Relaxed structures: amorphous Ti85Al15 oxide

A learned potential made each cell by melting and quenching, and DFT then relaxed it at 0 K.

A cell of the glass, with its volume free (Al6O67Ti29), relaxed in r2SCAN+rVV10:
102
Lattice="10.5308 0 0 0 10.5308 0 0 0 10.5308" pbc="T T T"
Ti 8.358 7.645 0.005
Ti 3.214 4.953 0.12
Ti 3.407 7.901 0.125
O 8.408 4.047 0.232
O 3.241 9.884 0.165
Ti 2.33 2.244 0.639
O 0.37 2.907 0.615
O 5.54 4.504 0.671
O 7.987 9.345 0.732
O 5.749 10.383 0.756
O 7.127 6.49 0.959
O 8.582 1.141 1.097
Ti 6.877 3.435 1.18
Ti 0.59 7.212 1.172
O 2.566 6.576 1.325
O 3.836 1.532 1.35
O 2.779 3.891 1.602
O 0.305 5.358 1.672
O 4.3 8.275 1.697
O 1.401 1.054 1.895
Ti 10.125 1.724 1.903
O 9.29 7.413 1.883
Ti 4.14 10.362 1.864
Ti 7.159 0.113 2.012
O 1.059 8.738 2.195
O 6.715 2.01 2.483
Ti 7.998 6.22 2.639
O 7.592 4.431 2.772
O 9.787 3.075 3.086
Ti 3.511 7.114 3.098
O 5.488 0.077 3.191
Al 0.24 4.582 3.221
O 10.005 0.284 3.323
Al 3.303 4.006 3.283
O 4.173 5.523 3.282
Ti 1.283 10.204 3.251
O 3.178 10.006 3.438
O 7.716 9.692 3.488
O 4.189 2.682 3.932
O 1.702 4.022 4.05
O 9.47 5.526 3.987
O 1.809 6.847 3.995
Ti 5.796 2.007 4.206
O 7.181 6.838 4.173
O 4.732 7.962 4.239
Ti 8.393 3.572 4.593
O 1.51 1.34 4.677
Ti 8.998 9.944 4.71
O 8.145 1.681 4.935
O 9.564 8.204 4.898
Ti 4.662 9.891 4.868
O 6.513 3.576 4.971
O 1.141 9.353 4.994
Ti 1.038 7.537 5.431
O 5.545 0.799 5.545
Al 1.384 2.984 5.509
Ti 8.65 6.623 5.517
Al 5.88 7.263 5.476
O 10.099 3.278 5.658
O 3.254 10.174 6.027
O 8.277 4.857 6.132
Ti 1.364 0.341 6.212
O 5.389 5.776 6.232
O 10.051 0.476 6.299
O 5.198 8.716 6.427
O 7.832 9.955 6.42
O 10.322 6.474 6.485
O 7.422 7.45 6.58
O 2.463 7.495 6.599
O 1.486 4.374 6.745
Ti 8.311 1.143 6.79
Ti 6.06 4.266 6.839
O 1.996 1.972 6.963
Ti 10.313 4.629 6.978
O 4.499 3.37 7.167
O 7.28 2.656 7.297
Ti 3.477 8.798 7.263
Al 7.441 8.64 7.905
O 1.758 9.76 7.917
Ti 3.379 2.382 8.157
O 4.391 0.904 8.397
O 9.722 4.081 8.647
O 8.857 1.383 8.681
O 6.644 4.695 8.667
O 6.778 10.089 8.774
O 8.945 8.848 8.941
O 4.312 8.665 8.953
Ti 7.833 3.13 9.06
O 6.957 7.356 9.24
Ti 5.173 10.283 9.498
O 2.032 1.348 9.586
O 3.435 3.355 9.748
Ti 1.576 10.053 9.692
O 1.558 5.078 9.885
Ti 8.776 10.472 9.879
Al 6.122 5.872 9.994
O 4.337 6.336 9.962
O 6.7 2.305 10.154
O 9.902 6.572 10.203
O 1.576 8.109 10.191
Ti 10.365 4.63 10.374
O 10.495 10.388 10.417

A cell of the glass, with its volume free (Al4O64Ti29), relaxed in r2SCAN+rVV10:
97
Lattice="10.3891 0 0 0 10.3891 0 0 0 10.3891" pbc="T T T"
O 4.437 5.397 0.058
Ti 9.227 1.948 0.384
O 6.039 3.252 0.405
O 8.58 3.75 0.451
O 2.075 6.357 0.586
O 5.791 0.261 0.708
O 2.288 9.993 0.814
O 8.112 8.574 0.895
Ti 5.071 1.923 1.068
Ti 6.004 5.77 1.075
Ti 3.216 4.521 1.363
O 8.092 1.191 1.508
O 9.934 5.726 1.688
O 10.289 2.705 1.834
O 3.55 2.789 1.901
O 5.779 7.411 1.905
Ti 1.077 6.698 2.097
Ti 9.022 4.349 2.231
O 0.528 8.42 2.156
O 7.265 5.185 2.29
O 4.692 5.168 2.55
Ti 7.344 8.257 2.523
O 1.987 4.945 2.611
Ti 1.944 9.494 2.562
O 2.871 7.777 2.708
O 5.578 1.714 2.932
O 0.849 0.519 3.074
Ti 7.43 1.194 3.187
O 3.447 0.282 3.362
O 7.156 9.815 3.386
O 7.465 3.194 3.485
Ti 4.237 6.87 3.5
O 8.365 7.157 3.482
Ti 0.397 2.125 3.58
Ti 3.837 2.031 3.873
O 9.893 3.962 4.021
O 2.115 2.865 4.137
Ti 6.209 4.591 4.051
O 0.604 6.438 4.155
O 9.032 1.495 4.251
O 4.908 8.539 4.287
O 9.626 9.082 4.482
Ti 1.719 4.953 4.568
O 5.822 6.376 4.578
O 3.216 5.962 4.727
O 4.938 3.459 4.895
O 2.029 9.246 4.916
Ti 9.465 7.25 4.983
Ti 3.748 9.762 5.103
Ti 8.441 3.195 5.172
O 7.325 4.627 5.509
O 4.218 1.146 5.551
Ti 0.331 9.684 5.672
O 0.933 1.133 5.916
Ti 5.954 7.825 5.863
O 7.783 7.441 5.968
O 7.057 2.019 6.064
O 6.631 9.625 6.109
O 1.372 4.506 6.28
O 9.488 5.829 6.412
O 9.567 2.941 6.61
O 0.179 8.099 6.57
O 4.228 8.626 6.61
Ti 5.207 2.589 6.721
Ti 7.343 0.428 7.129
O 9.307 0.113 7.165
Ti 0.117 1.529 7.436
O 5.986 6.666 7.428
O 3.482 2.86 7.465
Ti 0.013 4.512 7.47
Ti 7.901 6.287 7.511
O 5.628 1.123 7.846
O 5.798 3.943 8.043
Al 3.581 8.013 8.097
O 8.538 4.664 8.284
O 3.567 6.243 8.289
Al 0.296 7.546 8.258
O 1.936 8.451 8.444
O 1.684 0.751 8.502
O 8.76 7.553 8.484
O 0.676 3 8.576
O 0.792 5.878 8.578
Al 5.199 5.556 8.702
Ti 2.638 2.399 8.924
O 7.204 9.848 8.861
O 8.149 2.065 9.08
O 4.51 8.825 9.325
Ti 7.355 3.656 9.351
Al 2.322 5.644 9.413
Ti 5.359 10.355 9.4
O 6.734 5.759 9.742
Ti 8.704 9.116 9.744
Ti 1.322 9.784 9.74
O 0.067 8.387 9.839
O 3.987 1.483 9.857
O 9.941 0.335 10.021
O 2.51 3.952 10.004

A cell of the glass, with its volume free (Al6O67Ti29), relaxed in r2SCAN+rVV10:
102
Lattice="10.3381 0 0 0 10.3381 0 0 0 10.3381" pbc="T T T"
Ti 5.64 1.346 0.186
O 8.613 4.461 0.242
O 3.432 8.642 0.174
O 7.648 2.027 0.268
O 9.176 6.758 0.364
Ti 0.06 5.226 0.5
O 6.405 7.769 0.522
Ti 2.724 0.056 0.573
Ti 10.33 8.18 0.658
O 0.808 3.564 0.923
Ti 7.38 5.962 0.911
O 1.347 6.567 1.108
O 6.865 10.246 1.071
O 3.977 6.631 1.279
Ti 4.885 8.371 1.396
O 9.482 1.074 1.576
O 1.416 9.421 1.605
Ti 0.846 2.004 1.686
O 6.267 4.785 1.72
O 4.312 10.235 1.812
O 5.768 2.025 2.025
Ti 7.692 1.24 2.115
O 2.532 1.452 2.091
O 9.889 5.239 2.454
O 9.835 8.15 2.547
O 7.696 6.784 2.672
Ti 4.17 5.557 2.778
O 4.051 3.701 2.948
O 7.995 3.044 2.955
Ti 4.214 1.484 3.1
O 5.122 7.927 3.186
Ti 6.252 3.736 3.435
Al 9.505 3.815 3.431
Ti 0.99 8.937 3.416
O 0.479 2.67 3.455
O 7.609 0.326 3.699
Ti 9.403 6.612 3.655
O 5.618 5.612 3.932
O 2.71 5.665 3.889
Al 6.603 7.133 4.024
O 0.533 0.089 4.194
O 2.678 8.586 4.192
O 5.603 2.246 4.414
O 4.646 0.172 4.558
O 2.96 1.93 4.577
O 0.525 7.346 4.57
Ti 2.815 3.931 4.703
O 9.398 4.887 4.784
Ti 4.345 8.585 4.969
Ti 6.599 0.24 5.117
O 8.121 6.909 5.104
Ti 0.808 1.664 5.202
O 7.007 4.03 5.164
O 6.293 8.562 5.205
O 4.254 4.15 5.57
Ti 2.081 7.128 5.686
O 1.345 3.462 5.818
O 3.994 7.149 5.908
O 9.562 1.872 5.965
Al 3.577 0.943 6.061
Ti 8.191 5.032 6.228
O 8.085 9.843 6.233
O 6.806 1.53 6.464
Ti 5.676 3.237 6.487
O 1.86 0.92 6.591
O 1.97 5.658 6.745
O 4.172 9.664 6.742
Ti 7.653 8.04 6.793
O 1.593 8.37 6.825
O 6.771 6.223 6.861
Ti 8.453 1.08 7.241
O 4.376 2.083 7.168
O 9.61 4.786 7.394
O 7.294 3.754 7.509
Ti 1.015 4.39 7.541
O 9.205 7.826 7.569
O 4.824 4.536 7.821
Al 0.334 8.691 7.985
O 10.27 0.121 8.156
Ti 5.566 6.171 8.252
O 6.498 8.208 8.276
Al 1.476 1.131 8.371
O 1.992 2.9 8.42
Ti 4.12 9.097 8.518
O 9.143 2.334 8.71
O 3.97 7.187 8.661
O 7.739 0.267 8.8
O 2.729 10.284 8.903
Ti 3.839 3.312 9.024
O 1.093 5.42 9.269
O 5.774 2.872 9.44
Ti 7.607 3.511 9.361
O 6.645 5.476 9.516
O 1.081 8.079 9.469
O 5.357 10.045 9.506
Al 7.094 9.19 9.8
Ti 9.252 0.858 9.942
O 3.415 4.783 9.945
Ti 2.579 6.523 10.054
O 0.97 1.08 10.227
O 3.816 1.778 10.27
O 9.009 9.259 10.273

A cell of the glass, with its volume free (Al4O64Ti29), relaxed in r2SCAN+rVV10:
97
Lattice="10.1543 0 0 0 10.1543 0 0 0 10.1543" pbc="T T T"
O 9.162 1.23 0.209
O 1.874 0.247 0.382
Ti 7.76 2.728 0.511
O 3.56 4.446 0.535
O 7.556 9.064 0.546
O 4.794 9.678 0.487
Ti 2.671 6.244 0.745
O 1.146 2.85 0.777
Ti 5.47 5.41 0.771
O 10.117 8.327 0.809
O 3.847 1.909 1.128
O 6.204 3.638 1.266
Ti 10.056 4.625 1.289
Al 8.528 7.606 1.296
O 6.754 1.277 1.501
Ti 6.148 9.626 1.617
Ti 2.712 3.334 1.725
Ti 1.287 9.24 1.691
O 6.557 6.376 1.931
O 2.003 7.507 2.026
O 8.987 3.155 2.118
O 9.253 6.013 2.13
Ti 5.259 2.219 2.228
O 1.652 4.947 2.243
O 4.055 6.148 2.222
O 5.478 8.54 2.905
O 0.206 10.074 2.914
O 8.402 8.223 3.03
O 4.031 3.39 3.134
O 2.661 9.852 3.059
O 5.186 0.669 3.435
Al 5.328 6.794 3.368
O 1.595 2.351 3.501
Ti 2.418 6.584 3.636
Ti 8.197 2.963 3.744
O 7.991 0.935 3.81
Ti 8.244 6.447 3.912
O 6.301 2.692 4.032
O 7.787 4.705 4.013
Al 8.965 9.596 4.054
Ti 4.09 9.389 4.203
Ti 1.506 0.64 4.283
O 3.873 7.551 4.354
O 4.988 5.321 4.593
O 1.383 7.636 4.655
O 1.787 5.273 4.799
O 6.62 7.012 4.776
Ti 4.811 3.552 4.892
Ti 6.515 0.796 4.996
O 9.524 2.935 4.975
Ti 1.324 3.463 4.992
O 9.345 6.544 5.278
O 0.109 9.917 5.316
O 2.953 0.234 5.461
O 7.796 9.341 5.488
O 3.112 3.239 5.576
O 5.392 9.508 5.643
O 1.234 1.83 6.092
O 5.033 1.867 6.069
Al 5.887 5.87 6.109
Ti 0.838 6.525 6.112
O 7.435 1.855 6.322
Ti 6.638 8.394 6.528
O 0.52 4.318 6.572
O 5.64 4.186 6.68
Ti 3.134 1.853 6.927
Ti 9.316 2.801 6.937
O 4.913 7.128 6.937
O 7.279 6.592 7.143
Ti 0.55 9.978 7.131
O 1.092 8.181 7.211
O 2.388 5.988 7.427
Ti 6.207 2.581 7.484
O 8.034 3.898 7.558
O 9.325 1.031 7.71
O 9.921 6.136 7.894
O 6.869 9.4 8.04
O 2.72 3.314 8.052
O 1.905 0.765 8.183
Ti 1.438 4.53 8.241
Ti 3.584 7.306 8.206
O 3.763 9.106 8.29
O 4.493 1.558 8.397
O 0.227 3.04 8.562
Ti 8.008 5.614 8.554
O 9.595 9.149 8.61
Ti 8.083 0.025 9.107
O 7.109 1.886 9.072
Ti 0.247 7.495 9.105
O 6.397 5.268 9.378
Ti 3.631 0.301 9.452
O 2.056 7.587 9.61
Ti 0.648 1.606 9.691
O 4.264 6.633 9.813
O 8.596 6.856 9.796
O 1.029 5.406 10.007
O 8.708 4.21 10.104

A cell of the glass, with its volume free (Al6O67Ti29), relaxed in r2SCAN+rVV10:
102
Lattice="10.398 0 0 0 10.398 0 0 0 10.398" pbc="T T T"
Ti 7.614 5.506 0.046
O 2.697 10.241 0.032
O 6.123 4.418 0.071
Ti 0.626 6.72 0.185
O 2.168 2.26 0.401
O 6.994 2.111 0.487
Ti 3.038 8.499 0.577
O 3.658 4.587 0.759
O 4.845 0.874 1.102
O 7.2 6.981 1.117
O 0.706 0.502 1.37
Ti 5.411 3.185 1.436
O 8.259 4.501 1.449
Ti 8.696 2.77 1.486
O 1.41 7.968 1.451
O 6.949 9.327 1.468
O 3.967 7.25 1.748
Ti 6.59 0.664 1.87
Ti 2.718 0.958 1.931
O 0.368 5.821 1.95
O 8.53 0.836 1.969
Ti 3.841 5.524 2.336
Al 9.84 10.13 2.321
O 3.256 9.613 2.398
O 9.384 8.396 2.465
O 3.882 2.488 2.603
O 6.789 2.607 2.737
O 5.412 4.663 2.685
O 10.042 2.933 2.839
Ti 7.456 7.886 2.959
O 2.436 4.602 3.175
Ti 0.467 7.36 3.159
Ti 0.55 4.509 3.363
O 1.929 1.432 3.536
O 5.711 8.435 3.454
Ti 3.797 8.225 3.555
O 6.094 0.551 3.668
O 7.194 6.332 3.825
O 2.118 7.609 3.841
O 10.273 0.054 4.004
O 4.356 6.373 4.142
Ti 2.957 2.989 4.189
Al 0.175 1.842 4.332
O 0.018 5.812 4.46
O 7.812 8.983 4.53
Ti 7.055 2.072 4.599
Ti 5.801 5.337 4.571
O 8.737 1.898 4.797
O 1.137 3.375 4.783
O 10.272 8.071 4.896
Ti 6.175 9.521 4.977
O 4.35 3.863 5.184
O 7.068 3.871 5.203
O 4.137 9.071 5.257
Ti 10.2 9.686 5.733
O 6.43 0.833 6.013
O 3.115 1.96 5.96
O 0.419 1.317 6.143
Ti 10.299 6.745 6.311
O 1.613 9.738 6.289
O 6.102 5.852 6.42
O 8.661 5.97 6.628
O 1.908 7.2 6.633
Ti 3.14 8.694 6.755
Al 4.134 3.239 6.902
Ti 7.578 4.581 6.88
O 6.294 8.805 6.875
O 8.839 10.384 6.901
Ti 2.098 1.092 7.172
O 9.36 3.476 7.175
O 9.96 8.257 7.316
O 5.798 3.3 7.512
O 0.665 5.431 7.536
Al 5.837 7.197 7.532
Ti 7.031 0.072 7.643
Ti 9.61 1.671 7.603
O 4.072 7.287 7.674
O 3.374 4.541 7.941
O 3.325 10.122 7.925
Ti 2.433 6.131 8.08
O 7.881 1.714 8.324
O 3.332 2.094 8.35
O 0.888 2.412 8.437
O 5.742 0.737 8.772
O 7.8 4.302 8.773
Ti 10.173 4.255 8.773
Al 9.493 9.121 8.792
O 10.336 0.287 8.973
O 6.655 6.865 9.06
O 7.744 9.343 9.137
Ti 6.507 2.877 9.154
Ti 4.155 0.778 9.596
O 2.264 7.298 9.613
O 1.494 4.886 9.717
Ti 2.914 3.598 9.754
O 9.516 5.596 9.87
O 4.685 2.689 10.017
O 9.999 8.04 10.048
O 4.824 8.805 10.118
Al 0.631 1.427 10.21
Ti 6.569 8.346 10.278
O 9.773 2.76 10.36

A cell of the glass, with its volume free (Al4O64Ti29), relaxed in r2SCAN+rVV10:
97
Lattice="10.308 0 0 0 10.308 0 0 0 10.308" pbc="T T T"
O 0.686 3.685 0.048
Ti 2.128 8.182 0.012
Ti 4.857 3.707 0.055
O 1.263 1.13 0.189
O 9.322 1.757 0.683
O 1.817 6.336 0.757
Ti 0.145 5.454 0.934
O 6.443 3.652 1.045
O 3.829 7.701 0.994
O 6.185 8.655 1.085
O 8.721 4.408 1.344
Ti 7.602 9.722 1.268
O 3.516 4.035 1.44
Ti 7.192 5.397 1.384
O 9.419 9.395 1.492
O 7.02 1.125 1.65
Al 7.997 2.672 1.568
Ti 3.453 5.832 1.591
Ti 0.565 2.478 1.692
O 1.723 8.906 1.767
O 5.434 6.048 1.93
O 9.94 6.724 2.265
Ti 3.611 9.204 2.289
O 0.854 4.198 2.434
O 4.453 0.512 2.479
O 1.934 1.968 2.804
O 9.206 2.519 2.983
Ti 0.278 8.606 3.012
O 7.498 6.057 3.165
O 2.934 5.655 3.313
O 6.996 9.452 3.279
Ti 6.188 0.853 3.399
O 6.614 2.774 3.527
Ti 2.396 3.939 3.465
O 4.301 7.904 3.557
Al 9.116 6.352 3.781
Ti 5.784 6.715 3.803
O 3.94 2.939 3.931
O 2.792 9.758 3.944
Al 3.271 1.206 3.964
O 1.33 7.621 4.042
O 0.167 10.235 3.994
O 9.06 8.047 4.278
O 7.67 0.86 4.735
Ti 8.489 2.503 4.701
O 5.276 5.253 4.67
O 4.98 0.85 4.879
Ti 5.502 3.485 4.868
O 9.691 5.186 4.929
Ti 7.825 9.198 5.031
Ti 2.83 8.203 5.053
O 6.657 7.603 5.223
O 1.91 4.08 5.315
O 2.206 1.45 5.47
Ti 0.569 0.497 5.61
O 9.846 2.06 5.755
O 7.197 3.383 5.867
Ti 0.651 5.296 6.196
O 4.205 8.463 6.201
O 2.077 6.699 6.294
O 1.554 9.241 6.348
O 9.131 9.814 6.363
O 4.618 2.777 6.464
O 6.538 9.717 6.563
Ti 5.337 0.926 6.78
Ti 2.711 2.981 6.753
Ti 5.72 7.798 7.011
O 5.051 6.19 7.232
O 10.073 6.821 7.243
O 0.292 4.093 7.492
Ti 1.209 7.894 7.529
O 7.727 5.329 7.567
O 6.925 1.456 7.743
O 4.017 0.52 7.844
Ti 7.225 3.529 7.819
O 2.922 4.401 7.802
O 7.734 8.126 7.908
Ti 8.016 10.175 7.857
O 1.823 1.997 8.102
Al 3.68 5.877 8.257
O 9.714 0.896 8.452
Ti 8.516 6.59 8.468
O 2.594 7.254 8.691
Ti 0.062 2.832 8.825
O 5.738 3.744 8.756
O 5.293 8.267 8.818
O 8.587 3.234 8.942
O 0.717 8.887 9.262
Ti 2.952 0.98 9.365
O 9.767 6.221 9.806
O 8.06 9.939 9.76
O 4.381 5.623 9.909
Ti 10.013 0.144 10.138
O 4.09 2.09 10.113
O 7.165 6.404 10.158
O 3.213 9.713 10.244
Ti 5.487 7.386 10.297
